Trigonal NaLiCa2Br6 from first principles

This crystal was built from LiCaCl3 (R3c; itself a constructed crystal) by making a 1 + 1 superlattice of Li and Na (0001) planes, then replacing Cl by Br.

How was it computed?
VASP relaxed the cell in HSE06, with PBE PAW potentials (Li_sv, Na_pv, Ca_sv, Br), a 520 eV cutoff, Gaussian smearing of 0.02 eV, 25% exact exchange screened at 0.2 1/Å, and energies, forces and stresses corrected to twice the k-points along each axis by r2SCAN's change. A copy was also relaxed with r2SCAN (VASP) and the machine-learned potential PET-OMat-S.

Computing times, on virtual CPUs of a shared AMD EPYC server
Method | k-points | One run
HSE06 (VASP) | 3×3×3 | 6.2 min on 12 CPUs
r2SCAN (VASP) | 5×5×5 | 4.9 min on 4 CPUs
HSEsol (VASP) | 3×3×3 | 5.5 min on 8 CPUs
HSE06+BSE (VASP) | 4×4×4 | 53 min on 16 CPUs
PET-OMat-S | n/a | under 1 s on 1 CPU
One run is the wall time to compute the 10-atom cell from scratch, at fixed geometry with those k-points, plus any analysis of its bands, orbitals and charges, which differs between methods. Semilocal runs correct the energies, forces and stresses of HSE06 (VASP) for a coarse k-mesh, and a single run's time leaves them out. The time of a method with +BSE in its name includes its semilocal bands and screening, but not the run whose gap it borrows.

The formation energy's elemental references include the Br2 molecule.

What does the calculation predict?
Property | HSE06 | r2SCAN | PET-OMat-S
Band gap (eV) | 5.85 | 5.47 | n/a
Formation energy (eV/atom) | −2.044 | −2.198 | −1.974
Volume per atom (Å³) | 29.96 | 29.46 | 30.43
Bulk modulus (GPa) | n/a | n/a | 21
Harmonic-mean electron mass (m_e) | n/a | 0.348 | n/a
Harmonic-mean hole mass (m_e) | n/a | 1.12 | n/a

In HSE06 the gap is direct; the valence edge is mainly Br p; the conduction edge is mainly Br s. Excitons were added by the Bethe-Salpeter equation (HSE06+BSE, in VASP), on PBEsol bands moved rigidly to the gap of HSE06. The equation's k-mesh and limited bands can put its refractive index 5% off, or 10% near the absorption edge. HSE06's gap is often 1 to 3 eV too narrow in a wide-gap crystal, and about 1 eV in a thin film, which puts the excitons too low by as much, and an index up to 15% too high. In HSE06+BSE, the mean refractive index at 589 nm is 1.93.

What is known of its stability?
At 0 K, PET-OMat-S finds no imaginary vibration in a supercell of 80 atoms.

Where are the atoms?
The crystal is trigonal, R3 (No. 146, hexagonal axes), with a = 7.243 Å, c = 19.779 Å. Its sites are Na 3a (0, 0, 0.9985); Li 3a (0, 0, 0.5034); Br 9b (0.0347, 0.3638, 0.2636), 9b (0.3114, 0.3243, 0.1006); Ca 3a (0, 0, 0.1929), 3a (0, 0, 0.6963). Na has 6 Br at 2.90 to 3.06 Å; Li has 6 Br at 2.77 to 2.86 Å; Ca has 6 Br at 2.88 to 2.94 Å.